Relaxed surfaces of Ti3N (R-3c)

Miller indices refer to the conventional cell with roughly a = 5.1 Å, c = 14.5 Å. A slab's termination, or an adsorbate's site, needn't be the most stable one. Unless it was free, the lattice is the bulk crystal's, which may come from another functional.

A (01-12) slab with Ti18 beyond the crystal's formula (10 N and 48 Ti atoms), relaxed in r2SCAN:
58
Lattice="5.6644 0 0 0 10.263 0 0 0 29.8507" pbc="T T F"
Ti 0.755 4.187 7.62
Ti 3.65 3.407 7.685
Ti 2.864 0.942 8.728
Ti 5.584 1.733 8.692
Ti 2.799 5.869 8.703
Ti 0.025 6.769 8.71
N 1.01 5.105 9.339
Ti 2.043 3.397 9.945
Ti 2.004 8.523 9.906
Ti 4.845 4.358 9.967
Ti 4.819 9.524 9.959
Ti 1.329 0.798 11.128
Ti 4.104 1.776 11.128
Ti 4.111 6.969 11.099
Ti 1.313 5.944 11.159
Ti 0.457 8.608 12.426
Ti 3.288 9.362 12.438
Ti 0.476 3.463 12.499
Ti 3.309 4.227 12.475
N 1.529 0.001 13.035
N 4.365 2.552 13.033
N 1.536 5.143 13.038
N 4.359 7.7 13.032
Ti 5.414 0.881 13.603
Ti 2.584 1.675 13.605
Ti 5.41 6.029 13.595
Ti 2.578 6.824 13.613
Ti 4.609 3.349 14.926
Ti 1.777 4.348 14.925
Ti 4.614 8.494 14.924
Ti 1.773 9.466 14.927
Ti 3.808 0.873 16.237
Ti 3.803 6.023 16.246
Ti 0.972 6.816 16.248
Ti 0.976 1.668 16.256
N 4.851 2.554 16.813
N 2.022 5.145 16.818
N 4.858 7.696 16.816
N 2.028 10.26 16.819
Ti 3.078 3.47 17.376
Ti 0.247 4.235 17.351
Ti 3.098 8.598 17.413
Ti 0.265 9.352 17.424
Ti 5.074 1.753 18.692
Ti 2.283 5.921 18.723
Ti 5.058 6.9 18.722
Ti 2.276 0.729 18.752
Ti 1.542 3.339 19.884
Ti 4.343 4.3 19.905
Ti 1.568 8.437 19.891
Ti 4.382 9.437 19.944
N 5.377 2.593 20.512
Ti 0.697 0.928 21.141
Ti 3.588 1.829 21.148
Ti 3.523 6.755 21.122
Ti 0.803 5.964 21.159
Ti 5.632 3.51 22.23
Ti 2.737 4.291 22.165

A (01-12) slab with Ti24 beyond the crystal's formula (8 N and 48 Ti atoms), relaxed in r2SCAN:
56
Lattice="5.6644 0 0 0 10.263 0 0 0 29.8507" pbc="T T F"
Ti 3.536 3.408 7.744
Ti 0.704 4.29 7.744
Ti 2.83 0.903 8.754
Ti 5.595 1.881 8.76
Ti 2.763 5.816 8.76
Ti 5.662 6.795 8.754
Ti 1.983 8.448 9.946
Ti 4.815 9.512 9.946
Ti 2.04 3.313 9.982
Ti 4.872 4.385 9.982
Ti 1.316 0.755 11.123
Ti 4.117 1.746 11.139
Ti 1.285 5.951 11.139
Ti 4.148 6.942 11.123
Ti 0.453 8.607 12.439
Ti 3.285 9.353 12.439
Ti 0.475 3.467 12.477
Ti 3.308 4.23 12.477
N 1.523 0.002 13.039
N 4.368 2.556 13.028
N 1.536 5.141 13.028
N 4.355 7.696 13.039
Ti 5.406 0.88 13.615
Ti 2.582 1.675 13.596
Ti 5.414 6.022 13.596
Ti 2.574 6.817 13.615
Ti 4.609 3.343 14.925
Ti 1.777 4.354 14.925
Ti 4.609 8.49 14.925
Ti 1.777 9.47 14.925
Ti 3.813 0.88 16.235
Ti 0.981 6.817 16.235
Ti 0.973 1.675 16.255
Ti 3.805 6.022 16.255
N 2.032 0.002 16.811
N 4.851 2.556 16.822
N 2.018 5.141 16.822
N 4.864 7.696 16.811
Ti 3.079 3.467 17.374
Ti 0.247 4.23 17.374
Ti 3.102 8.607 17.412
Ti 0.27 9.353 17.412
Ti 2.238 0.755 18.728
Ti 5.102 1.746 18.711
Ti 2.269 5.951 18.711
Ti 5.07 6.942 18.728
Ti 1.515 3.313 19.869
Ti 4.347 4.385 19.869
Ti 1.572 8.448 19.905
Ti 4.404 9.512 19.905
Ti 0.724 0.903 21.097
Ti 3.624 1.881 21.091
Ti 0.792 5.816 21.091
Ti 3.557 6.795 21.097
Ti 0.019 3.408 22.106
Ti 2.851 4.29 22.106

A (01-12) slab with Ti16 beyond the crystal's formula (8 N and 40 Ti atoms), relaxed in r2SCAN:
48
Lattice="5.1315 0 0 0 11.3287 0 0 0 26.063" pbc="T T F"
Ti 1.604 9.393 7.513
Ti 0.857 0.853 7.579
Ti 0.94 6.469 7.565
Ti 1.75 3.571 7.661
Ti 3.309 0.066 8.627
Ti 4.438 2.824 8.714
Ti 3.424 5.579 8.715
Ti 4.247 8.459 8.667
N 2.577 9.569 9.22
N 5.097 6.69 9.258
Ti 1.647 7.811 9.838
Ti 1.774 2.087 9.925
Ti 0.814 4.897 9.911
Ti 0.872 10.648 9.859
Ti 4.322 1.256 11.148
Ti 3.394 4.084 11.146
Ti 4.314 6.96 11.146
Ti 3.342 9.801 11.119
Ti 1.668 0.466 12.471
Ti 0.904 3.303 12.456
Ti 1.682 6.135 12.464
Ti 0.883 8.973 12.461
N 0 1.523 13.032
N 2.564 4.359 13.033
N 0 7.188 13.032
N 2.567 10.017 13.03
Ti 3.463 2.581 13.592
Ti 4.249 5.403 13.602
Ti 3.45 8.24 13.599
Ti 4.227 11.073 13.607
Ti 0.809 1.79 14.915
Ti 1.789 4.574 14.944
Ti 0.818 7.415 14.917
Ti 1.737 10.291 14.917
Ti 3.358 0.96 16.138
Ti 4.26 3.727 16.204
Ti 3.485 6.565 16.225
Ti 4.318 9.478 16.152
N 2.555 4.807 16.843
N 0.034 7.686 16.805
Ti 0.694 0.223 17.349
Ti 1.708 8.796 17.348
Ti 1.822 2.981 17.436
Ti 0.885 5.916 17.396
Ti 3.381 10.805 18.402
Ti 4.275 2.193 18.484
Ti 4.192 7.906 18.498
Ti 3.528 4.982 18.55

A (01-12) slab with Ti6 beyond the crystal's formula (10 N and 36 Ti atoms), relaxed in r2SCAN:
46
Lattice="5.6644 0 0 0 10.263 0 0 0 26.063" pbc="T T F"
Ti 3.709 3.527 7.578
Ti 0.87 4.145 7.583
Ti 2.861 1.022 8.639
Ti 5.631 1.745 8.711
Ti 2.784 6.02 8.717
Ti 5.584 6.732 8.679
N 3.867 7.74 9.087
N 3.87 2.59 9.338
N 1.033 5.133 9.287
Ti 2.1 8.487 9.841
Ti 4.82 9.394 9.85
Ti 2.08 3.444 9.913
Ti 4.925 4.259 9.918
Ti 1.284 0.794 11.107
Ti 1.276 5.946 11.147
Ti 4.088 6.924 11.119
Ti 4.155 1.738 11.174
Ti 0.442 8.611 12.425
Ti 3.273 9.378 12.442
Ti 0.485 3.444 12.483
Ti 3.313 4.237 12.499
N 1.523 0 13.032
N 1.523 5.131 13.032
N 4.345 7.705 13.005
N 4.366 2.558 13.058
Ti 5.439 0.885 13.621
Ti 2.605 1.652 13.638
Ti 5.399 6.026 13.564
Ti 2.562 6.819 13.58
Ti 4.623 3.339 14.944
Ti 1.771 4.317 14.916
Ti 4.556 8.525 14.889
Ti 1.763 9.469 14.956
Ti 3.786 6.004 16.145
Ti 0.967 6.819 16.15
Ti 3.891 0.869 16.213
Ti 0.946 1.776 16.222
N 4.841 7.673 16.725
N 2.014 5.13 16.776
N 4.844 2.523 16.976
Ti 0.263 4.243 17.346
Ti 3.127 3.531 17.384
Ti 3.08 8.518 17.352
Ti 0.185 9.241 17.424
Ti 2.177 6.118 18.48
Ti 5.002 6.736 18.485

A (01-12) slab with Ti10 beyond the crystal's formula (4 N and 22 Ti atoms), relaxed in r2SCAN:
26
Lattice="5.1315 0 0 0 5.6644 0 0 0 27.2273" pbc="T T F"
Ti 0.791 2.245 7.579
Ti 1.775 5.078 7.579
Ti 3.257 1.636 8.566
Ti 4.44 4.468 8.566
Ti 0.881 0.794 9.86
Ti 1.685 3.626 9.86
Ti 4.222 2.783 11.102
Ti 3.476 5.615 11.102
N 5.115 1.03 11.726
N 2.582 3.862 11.726
Ti 1.66 2.092 12.305
Ti 0.906 4.924 12.305
Ti 4.328 1.269 13.614
Ti 3.369 4.102 13.614
Ti 1.66 0.447 14.922
Ti 0.906 3.279 14.922
N 5.115 1.509 15.502
N 2.582 4.341 15.502
Ti 3.476 2.588 16.126
Ti 4.222 5.42 16.126
Ti 0.881 1.745 17.367
Ti 1.685 4.577 17.367
Ti 3.257 0.903 18.661
Ti 4.44 3.735 18.661
Ti 0.791 0.293 19.649
Ti 1.775 3.126 19.649

A (01-12) slab with Ti26 beyond the crystal's formula (6 N and 44 Ti atoms), relaxed in r2SCAN:
50
Lattice="5.6644 0 0 0 10.263 0 0 0 28.6864" pbc="T T F"
Ti 1.572 1.753 7.704
Ti 4.417 0.893 7.784
Ti 0.828 9.547 8.748
Ti 3.613 3.314 8.843
Ti 0.821 4.195 8.801
Ti 3.734 8.612 8.791
Ti 2.884 0.812 10.031
Ti 0.063 1.733 10.016
Ti 2.857 5.955 9.991
Ti 5.654 6.835 9.985
N 1.056 10.251 10.635
Ti 4.919 9.404 11.146
Ti 2.124 3.493 11.174
Ti 4.95 4.33 11.168
Ti 2.145 8.555 11.16
Ti 1.314 0.804 12.478
Ti 4.082 1.747 12.473
Ti 1.319 6.018 12.468
Ti 4.133 6.841 12.455
Ti 0.459 3.478 13.734
Ti 3.298 9.349 13.713
Ti 3.287 4.24 13.769
Ti 0.462 8.593 13.787
N 1.523 0 14.343
N 4.361 2.572 14.34
N 1.523 5.131 14.343
N 4.35 7.691 14.346
Ti 2.585 1.67 14.899
Ti 5.424 6.023 14.917
Ti 5.413 0.914 14.973
Ti 2.588 6.785 14.953
Ti 4.578 3.422 16.231
Ti 1.727 4.245 16.218
Ti 4.63 8.516 16.214
Ti 1.733 9.459 16.209
Ti 3.792 0.859 17.54
Ti 0.901 1.708 17.526
Ti 3.761 5.933 17.518
Ti 0.923 6.77 17.512
N 1.99 0.012 18.051
Ti 3.058 3.428 18.701
Ti 0.19 4.308 18.696
Ti 2.984 8.53 18.67
Ti 0.163 9.451 18.656
Ti 5.098 6.949 19.843
Ti 2.219 0.716 19.939
Ti 4.977 1.651 19.896
Ti 2.226 6.068 19.885
Ti 4.294 9.37 20.902
Ti 1.474 8.51 20.983

A (01-12) slab with Ti22 beyond the crystal's formula (6 N and 40 Ti atoms), relaxed in r2SCAN:
46
Lattice="5.1315 0 0 0 11.3287 0 0 0 26.063" pbc="T T F"
Ti 0.87 0.841 7.594
Ti 1.786 3.56 7.649
Ti 1.648 9.302 7.562
Ti 0.865 6.402 7.652
Ti 3.328 0.051 8.632
Ti 4.472 2.847 8.695
Ti 3.322 5.662 8.712
Ti 4.278 8.451 8.698
N 2.598 9.547 9.263
Ti 1.792 2.096 9.919
Ti 0.857 4.924 9.902
Ti 1.758 7.739 9.898
Ti 0.896 10.643 9.867
Ti 4.335 1.267 11.137
Ti 4.324 6.921 11.14
Ti 3.373 9.828 11.137
Ti 3.417 4.123 11.152
Ti 1.666 0.465 12.472
Ti 0.902 3.302 12.457
Ti 1.675 6.139 12.464
Ti 0.886 8.97 12.464
N 0 1.523 13.032
N 2.568 4.356 13.022
N 0 7.188 13.032
N 2.564 10.02 13.041
Ti 3.465 2.582 13.591
Ti 4.246 5.406 13.599
Ti 3.456 8.236 13.599
Ti 4.229 11.073 13.606
Ti 0.797 1.78 14.926
Ti 1.758 4.548 14.926
Ti 0.808 7.454 14.923
Ti 1.715 10.252 14.911
Ti 3.339 0.95 16.144
Ti 4.236 3.732 16.196
Ti 3.374 6.637 16.165
Ti 4.275 9.451 16.161
N 2.534 4.828 16.8
Ti 0.659 0.2 17.368
Ti 1.804 2.995 17.431
Ti 0.853 5.925 17.365
Ti 1.81 8.714 17.351
Ti 4.267 7.973 18.411
Ti 3.346 10.816 18.414
Ti 4.262 2.206 18.469
Ti 3.483 5.073 18.501

A (01-12) slab with Ti14 beyond the crystal's formula (4 N and 26 Ti atoms), relaxed in r2SCAN:
30
Lattice="5.1315 0 0 0 5.6644 0 0 0 29.8507" pbc="T T F"
Ti 0.818 0.737 7.644
Ti 1.748 3.569 7.644
Ti 3.284 0.047 8.688
Ti 4.413 2.879 8.688
Ti 1.728 2.104 9.893
Ti 0.838 4.936 9.893
Ti 4.293 1.299 11.154
Ti 3.404 4.131 11.154
Ti 1.668 0.47 12.454
Ti 0.898 3.302 12.454
N 5.131 1.529 13.028
N 2.567 4.361 13.028
Ti 3.458 2.587 13.608
Ti 4.24 5.419 13.608
Ti 0.788 1.777 14.925
Ti 1.778 4.609 14.925
Ti 3.458 0.968 16.243
Ti 4.24 3.8 16.243
N 5.131 2.026 16.823
N 2.567 4.858 16.823
Ti 0.898 0.253 17.397
Ti 1.668 3.085 17.397
Ti 4.293 2.256 18.696
Ti 3.404 5.088 18.696
Ti 1.728 1.451 19.958
Ti 0.838 4.283 19.958
Ti 4.413 0.675 21.162
Ti 3.284 3.508 21.162
Ti 0.818 2.817 22.207
Ti 1.748 5.65 22.207

A (01-12) slab with Ti12 beyond the crystal's formula (4 N and 24 Ti atoms), relaxed in r2SCAN:
28
Lattice="5.1315 0 0 0 5.6644 0 0 0 28.6864" pbc="T T F"
Ti 4.299 4.386 7.637
Ti 3.332 1.535 7.729
Ti 0.665 0.855 8.739
Ti 1.824 3.663 8.698
Ti 3.401 0.046 10.018
Ti 4.228 2.879 9.954
N 2.537 3.88 10.6
Ti 1.71 2.046 11.123
Ti 0.879 4.932 11.207
Ti 4.314 1.251 12.469
Ti 3.355 4.129 12.465
Ti 1.677 0.472 13.72
Ti 0.892 3.304 13.776
N 0 1.523 14.343
N 2.566 4.356 14.343
Ti 4.239 5.407 14.91
Ti 3.454 2.574 14.967
Ti 0.818 1.796 16.217
Ti 1.776 4.582 16.221
Ti 4.252 3.779 17.479
Ti 3.421 1.001 17.564
N 2.595 4.831 18.086
Ti 0.904 0.167 18.732
Ti 1.73 3.001 18.669
Ti 4.466 2.192 19.948
Ti 3.308 5.048 19.988
Ti 1.8 1.511 20.958
Ti 0.832 4.326 21.049

A (01-12) slab with Ti30 beyond the crystal's formula (6 N and 48 Ti atoms), relaxed in r2SCAN:
54
Lattice="5.6644 0 0 0 10.263 0 0 0 28.6864" pbc="T T F"
Ti 4.393 0.766 7.646
Ti 1.542 1.74 7.738
Ti 4.428 5.978 7.744
Ti 1.597 6.887 7.719
Ti 3.696 3.257 8.687
Ti 0.912 4.444 8.753
Ti 3.67 8.434 8.774
Ti 0.826 9.533 8.767
Ti 2.902 0.853 9.968
Ti 0.058 1.705 10.013
Ti 2.924 6.019 9.986
Ti 0.108 6.854 9.991
N 3.897 2.573 10.595
Ti 2.069 3.405 11.128
Ti 4.947 4.256 11.167
Ti 2.071 8.555 11.182
Ti 4.922 9.372 11.217
Ti 1.258 0.804 12.471
Ti 4.141 1.769 12.462
Ti 1.294 5.974 12.474
Ti 4.14 6.859 12.489
Ti 0.461 3.468 13.717
Ti 0.468 8.592 13.749
Ti 3.306 9.357 13.746
Ti 3.293 4.239 13.766
N 1.523 0 14.343
N 4.355 2.571 14.339
N 1.523 5.131 14.343
N 4.356 7.692 14.347
Ti 5.405 0.906 14.941
Ti 2.579 1.671 14.937
Ti 5.418 6.024 14.92
Ti 2.586 6.795 14.97
Ti 4.571 3.404 16.198
Ti 1.753 4.289 16.212
Ti 4.57 8.494 16.225
Ti 1.789 9.459 16.216
Ti 3.789 0.891 17.47
Ti 0.976 1.708 17.504
Ti 3.764 6.007 17.519
Ti 0.978 6.858 17.558
N 4.814 7.69 18.091
Ti 2.939 3.409 18.695
Ti 0.123 4.244 18.701
Ti 2.989 8.558 18.673
Ti 0.145 9.41 18.718
Ti 2.22 0.73 19.92
Ti 5.041 1.829 19.912
Ti 2.135 5.819 19.933
Ti 5.015 7.006 19.999
Ti 4.283 4.285 20.943
Ti 1.505 8.523 20.948
Ti 1.45 3.376 20.967
Ti 4.318 9.497 21.04

A (01-12) slab with Ti18 beyond the crystal's formula (2 N and 24 Ti atoms), relaxed in r2SCAN:
26
Lattice="5.1315 0 0 0 5.6644 0 0 0 28.6864" pbc="T T F"
Ti 3.396 1.602 7.74
Ti 4.301 4.434 7.74
Ti 0.719 0.855 8.781
Ti 1.846 3.687 8.781
Ti 3.401 0.122 9.995
Ti 4.296 2.954 9.995
Ti 1.705 2.094 11.185
Ti 0.861 4.926 11.185
Ti 4.293 1.31 12.482
Ti 3.405 4.142 12.482
Ti 1.657 0.459 13.74
Ti 0.909 3.291 13.74
N 0 1.523 14.343
N 2.566 4.356 14.343
Ti 3.475 2.587 14.946
Ti 4.222 5.42 14.946
Ti 0.839 1.736 16.204
Ti 1.727 4.569 16.204
Ti 3.427 0.953 17.501
Ti 4.27 3.785 17.501
Ti 0.835 0.093 18.692
Ti 1.73 2.925 18.692
Ti 4.412 2.192 19.905
Ti 3.285 5.024 19.905
Ti 1.735 1.445 20.946
Ti 0.831 4.277 20.946
